Relaxed surfaces of TaNbNi6 (P4/mmm)

Miller indices refer to the conventional cell with roughly a = 3.6 Å, c = 7.4 Å. A slab's termination, or an adsorbate's site, needn't be the most stable one. Unless it was free, the lattice is the bulk crystal's, which may come from another functional.

A (001) slab (2 Nb, 12 Ni and 2 Ta atoms), relaxed in r2SCAN with the first 8 atoms held:
16
Lattice="3.6022 0 0 0 3.6022 0 0 0 27.8738" pbc="T T F"
Ta 0 0 11.158
Ni 1.801 1.801 11.158
Ni 1.801 0 13.007
Ni 0 1.801 13.007
Ni 0 0 14.866
Nb 1.801 1.801 14.866
Ni 1.801 0 16.726
Ni 0 1.801 16.726
Nb 1.801 1.801 7.403
Ni 0 0 7.611
Ni 1.801 0 9.301
Ni 0 1.801 9.301
Ta 0 0 18.573
Ni 1.801 1.801 18.647
Ni 1.801 0 20.314
Ni 0 1.801 20.314

A (112) slab (5 Nb, 30 Ni and 5 Ta atoms), relaxed in r2SCAN:
40
Lattice="5.0943 0 0 0 8.9975 0 0 0 23.3038" pbc="T T F"
Ni 0 7.573 7.444
Ni 1.223 0.819 7.512
Ni 3.871 0.819 7.512
Ni 0 3.08 7.456
Nb 2.547 3.064 7.498
Ni 1.223 5.336 7.513
Ni 3.871 5.336 7.513
Ta 2.547 7.563 7.535
Nb 0 1.639 9.52
Ni 2.547 1.619 9.524
Ta 0 6.131 9.524
Ni 2.547 6.112 9.534
Ni 1.283 3.858 9.57
Ni 3.811 3.858 9.57
Ni 1.279 8.348 9.572
Ni 3.815 8.348 9.572
Ni 0 0.172 11.652
Nb 2.547 0.172 11.652
Ni 1.268 2.426 11.652
Ni 3.826 2.426 11.652
Ni 0 4.671 11.652
Ta 2.547 4.671 11.652
Ni 1.268 6.916 11.652
Ni 3.826 6.916 11.652
Ni 1.279 0.994 13.732
Ni 3.815 0.994 13.732
Ni 1.283 5.484 13.734
Ni 3.811 5.484 13.734
Ta 0 3.211 13.78
Ni 2.547 3.23 13.77
Nb 0 7.704 13.783
Ni 2.547 7.723 13.78
Ta 2.547 1.779 15.769
Ni 1.223 4.006 15.791
Ni 3.871 4.006 15.791
Ni 0 6.262 15.848
Nb 2.547 6.278 15.806
Ni 1.223 8.523 15.792
Ni 3.871 8.523 15.792
Ni 0 1.77 15.86

A (113) slab (12 Nb, 72 Ni and 12 Ta atoms), relaxed in r2SCAN:
96
Lattice="5.0943 0 0 0 21.2974 0 0 0 25.544" pbc="T T F"
Nb 2.547 2.663 7.617
Ni 0 2.85 7.612
Ni 1.252 4.875 7.999
Ni 3.843 4.875 7.999
Ni 1.279 15.563 8.007
Ni 3.815 15.563 8.007
Ni 2.547 17.684 8.317
Ni 0 7.044 8.37
Ta 0 17.662 8.448
Ta 2.547 7.032 8.453
Ni 1.334 19.86 8.83
Ni 3.76 19.86 8.83
Ni 1.222 9.211 8.851
Ni 3.872 9.211 8.851
Nb 0 0.778 9.033
Ni 2.547 0.774 9.157
Ni 0 11.422 9.225
Nb 2.547 11.405 9.26
Ni 1.279 2.952 9.738
Ni 3.815 2.952 9.738
Ni 1.231 13.604 9.677
Ni 3.863 13.604 9.677
Ta 0 5.215 10.115
Ni 2.547 5.172 10.133
Ni 0 15.788 10.1
Ta 2.547 15.827 10.067
Ni 1.28 7.365 10.599
Ni 3.814 7.365 10.599
Ni 1.272 18.007 10.569
Ni 3.822 18.007 10.569
Ni 0 20.25 10.933
Nb 0 9.622 10.982
Ni 2.547 9.587 10.986
Nb 2.547 20.226 11.004
Ni 1.254 1.135 11.392
Ni 3.841 1.135 11.392
Ni 1.286 11.782 11.447
Ni 3.808 11.782 11.447
Ta 2.547 3.332 11.945
Ni 0 3.373 11.923
Ta 0 13.97 11.88
Ni 2.547 13.98 11.856
Ni 1.276 16.182 12.328
Ni 3.818 16.182 12.328
Ni 1.277 5.541 12.356
Ni 3.818 5.541 12.356
Nb 0 18.399 12.737
Nb 2.547 7.746 12.807
Ni 0 7.759 12.784
Ni 2.547 18.386 12.76
Ni 1.271 9.962 13.216
Ni 3.823 9.962 13.216
Ni 1.271 20.604 13.188
Ni 3.824 20.604 13.188
Ta 0 1.515 13.598
Ni 2.547 1.475 13.621
Ni 0 12.165 13.688
Ta 2.547 12.174 13.664
Ni 1.261 14.363 14.097
Ni 3.833 14.363 14.097
Ni 1.294 3.713 14.152
Ni 3.801 3.713 14.152
Nb 0 5.919 14.54
Ni 2.547 5.895 14.611
Nb 2.547 16.522 14.562
Ni 0 16.558 14.558
Ni 1.267 18.78 14.945
Ni 3.827 18.78 14.945
Ni 1.275 8.138 14.975
Ni 3.82 8.138 14.975
Ni 2.547 10.357 15.444
Ta 2.547 20.93 15.429
Ni 0 20.972 15.411
Ta 0 10.317 15.477
Ni 1.268 1.895 15.806
Ni 3.826 1.895 15.806
Ni 1.316 12.541 15.867
Ni 3.778 12.541 15.867
Nb 0 14.74 16.284
Ni 2.547 14.723 16.319
Ni 0 4.073 16.387
Nb 2.547 4.069 16.511
Ni 1.213 6.285 16.714
Ni 3.881 6.285 16.714
Ni 1.325 16.933 16.693
Ni 3.769 16.933 16.693
Ta 2.547 8.483 17.096
Ta 0 19.113 17.091
Ni 0 8.46 17.227
Ni 2.547 19.101 17.174
Ni 1.268 10.582 17.536
Ni 3.827 10.582 17.536
Ni 1.295 21.27 17.545
Ni 3.799 21.27 17.545
Ni 2.547 1.998 17.931
Nb 0 2.184 17.927

A (111) slab (10 Nb, 60 Ni and 10 Ta atoms), relaxed in r2SCAN:
80
Lattice="5.0943 0 0 0 15.6834 0 0 0 26.9451" pbc="T T F"
Ni 0 3.392 7.553
Nb 2.547 3.449 7.594
Ni 1.233 1.352 8.158
Ni 3.861 1.352 8.158
Ni 1.262 9.082 8.219
Ni 3.832 9.082 8.219
Ni 2.547 7.023 8.607
Ta 0 6.972 8.733
Ni 0 14.89 8.661
Ta 2.547 14.889 8.75
Ni 1.286 4.844 9.207
Ni 3.808 4.844 9.207
Ni 1.227 12.759 9.277
Ni 3.867 12.759 9.277
Ni 0 10.618 9.698
Nb 2.547 10.561 9.838
Nb 0 2.691 9.888
Ni 2.547 2.656 9.869
Ni 1.28 0.5 10.53
Ni 3.815 0.5 10.53
Ni 1.269 8.325 10.484
Ni 3.825 8.325 10.484
Ta 2.547 6.18 11.004
Ta 0 14.038 11.037
Ni 0 6.163 11.057
Ni 2.547 14.013 11.053
Ni 1.277 4.018 11.688
Ni 3.817 4.018 11.688
Ni 1.273 11.869 11.66
Ni 3.821 11.869 11.66
Nb 0 9.723 12.182
Ni 2.547 9.714 12.227
Nb 2.547 1.848 12.326
Ni 0 1.857 12.324
Ni 1.274 7.52 12.845
Ni 3.82 7.52 12.845
Ni 1.266 15.36 12.902
Ni 3.828 15.36 12.902
Ta 0 5.36 13.473
Ni 2.547 5.36 13.473
Ni 0 13.201 13.473
Ta 2.547 13.201 13.473
Ni 1.266 11.043 14.043
Ni 3.828 11.043 14.043
Ni 1.274 3.2 14.1
Ni 3.82 3.2 14.1
Ni 0 8.863 14.621
Nb 2.547 8.872 14.619
Ni 2.547 1.006 14.718
Nb 0 0.996 14.763
Ni 1.277 6.702 15.257
Ni 3.817 6.702 15.257
Ni 1.273 14.533 15.285
Ni 3.821 14.533 15.285
Ta 2.547 4.54 15.941
Ni 0 4.556 15.888
Ta 0 12.365 15.908
Ni 2.547 12.389 15.892
Ni 1.28 10.22 16.415
Ni 3.815 10.22 16.415
Ni 1.269 2.395 16.461
Ni 3.825 2.395 16.461
Nb 2.547 0.158 17.107
Nb 0 8.028 17.057
Ni 2.547 8.063 17.076
Ni 0 0.102 17.247
Ni 1.286 5.876 17.738
Ni 3.808 5.876 17.738
Ni 1.227 13.644 17.669
Ni 3.867 13.644 17.669
Ta 0 3.747 18.212
Ta 2.547 11.513 18.195
Ni 2.547 3.696 18.338
Ni 0 11.512 18.284
Ni 1.262 1.637 18.727
Ni 3.832 1.637 18.727
Ni 1.233 9.367 18.788
Ni 3.861 9.367 18.788
Ni 0 7.327 19.392
Nb 2.547 7.271 19.351

A (110) slab (5 Nb, 30 Ni and 5 Ta atoms), relaxed in r2SCAN:
40
Lattice="5.0943 0 0 0 7.4165 0 0 0 27.6357" pbc="T T F"
Ni 1.279 5.572 7.682
Ni 3.815 5.572 7.682
Ni 2.547 3.721 8.697
Ni 0 7.414 8.697
Ta 2.547 0.008 8.821
Nb 0 3.68 8.788
Ni 1.273 1.85 9.94
Ni 3.822 1.85 9.94
Ni 1.27 5.563 10.067
Ni 3.824 5.563 10.067
Ta 0 0.022 11.231
Nb 2.547 3.689 11.228
Ni 2.547 0.005 11.278
Ni 0 3.699 11.27
Ni 1.274 1.849 12.541
Ni 3.82 1.849 12.541
Ni 1.273 5.567 12.555
Ni 3.821 5.567 12.555
Ni 0 0 13.818
Ta 2.547 0 13.818
Nb 0 3.708 13.818
Ni 2.547 3.708 13.818
Ni 1.273 1.85 15.081
Ni 3.821 1.85 15.081
Ni 1.274 5.567 15.094
Ni 3.82 5.567 15.094
Ni 0 3.718 16.366
Nb 2.547 3.728 16.408
Ta 0 7.394 16.404
Ni 2.547 7.412 16.358
Ni 1.27 1.853 17.568
Ni 3.824 1.853 17.568
Ni 1.273 5.567 17.696
Ni 3.822 5.567 17.696
Nb 0 3.737 18.848
Ta 2.547 7.409 18.815
Ni 0 0.003 18.939
Ni 2.547 3.696 18.939
Ni 1.279 1.844 19.954
Ni 3.815 1.844 19.954

A (116) slab (10 Nb, 60 Ni and 10 Ta atoms), relaxed in r2SCAN:
80
Lattice="5.0943 0 0 0 16.9873 0 0 0 24.9174" pbc="T T F"
Nb 0 3.904 7.598
Ni 1.249 8.206 7.628
Ni 3.845 8.206 7.628
Ta 0 12.393 7.628
Ni 2.547 12.546 7.629
Ni 1.246 16.681 7.632
Ni 3.848 16.681 7.632
Ni 2.547 4.06 7.654
Nb 2.547 1.688 8.443
Ni 0 1.657 8.497
Ni 0 10.143 8.493
Ta 2.547 10.188 8.465
Ni 1.287 5.885 8.589
Ni 3.807 5.885 8.589
Ni 1.285 14.367 8.588
Ni 3.809 14.367 8.588
Ni 1.266 3.546 9.72
Ni 3.829 3.546 9.72
Ta 0 7.822 9.704
Ni 2.547 7.822 9.653
Ni 1.268 12.041 9.715
Ni 3.827 12.041 9.715
Nb 0 16.32 9.703
Ni 2.547 16.307 9.664
Ni 1.293 1.297 10.766
Ni 3.801 1.297 10.766
Ni 0 5.508 10.773
Ta 2.547 5.545 10.78
Ni 1.292 9.788 10.756
Ni 3.802 9.788 10.756
Ni 0 14.007 10.786
Nb 2.547 14.048 10.795
Ta 0 3.227 11.938
Ni 2.547 3.251 11.932
Ni 1.278 7.479 11.904
Ni 3.816 7.479 11.904
Nb 0 11.724 11.943
Ni 2.547 11.746 11.936
Ni 1.277 15.981 11.921
Ni 3.818 15.981 11.921
Ni 0 0.933 12.986
Ta 2.547 0.957 12.979
Ni 1.271 5.191 12.996
Ni 3.824 5.191 12.996
Ni 0 9.426 12.981
Nb 2.547 9.448 12.974
Ni 1.269 13.693 13.013
Ni 3.825 13.693 13.013
Nb 0 7.124 14.122
Ni 2.547 7.165 14.132
Ta 0 15.626 14.138
Ni 2.547 15.663 14.144
Ni 1.254 2.887 14.151
Ni 3.84 2.887 14.151
Ni 1.255 11.383 14.162
Ni 3.839 11.383 14.162
Ni 1.281 0.638 15.197
Ni 3.813 0.638 15.197
Nb 2.547 4.851 15.214
Ni 1.28 9.131 15.203
Ni 3.815 9.131 15.203
Ta 2.547 13.349 15.213
Ni 0 4.865 15.253
Ni 0 13.35 15.264
Ni 1.262 6.805 16.33
Ni 3.832 6.805 16.33
Ni 1.26 15.287 16.328
Ni 3.834 15.287 16.328
Ni 2.547 2.527 16.42
Ni 2.547 11.029 16.424
Nb 0 2.496 16.475
Ta 0 10.983 16.453
Ni 0 0.124 17.264
Nb 2.547 0.281 17.32
Ni 1.301 4.49 17.286
Ni 3.793 4.49 17.286
Ni 0 8.626 17.289
Ta 2.547 8.778 17.289
Ni 1.298 12.966 17.29
Ni 3.796 12.966 17.29
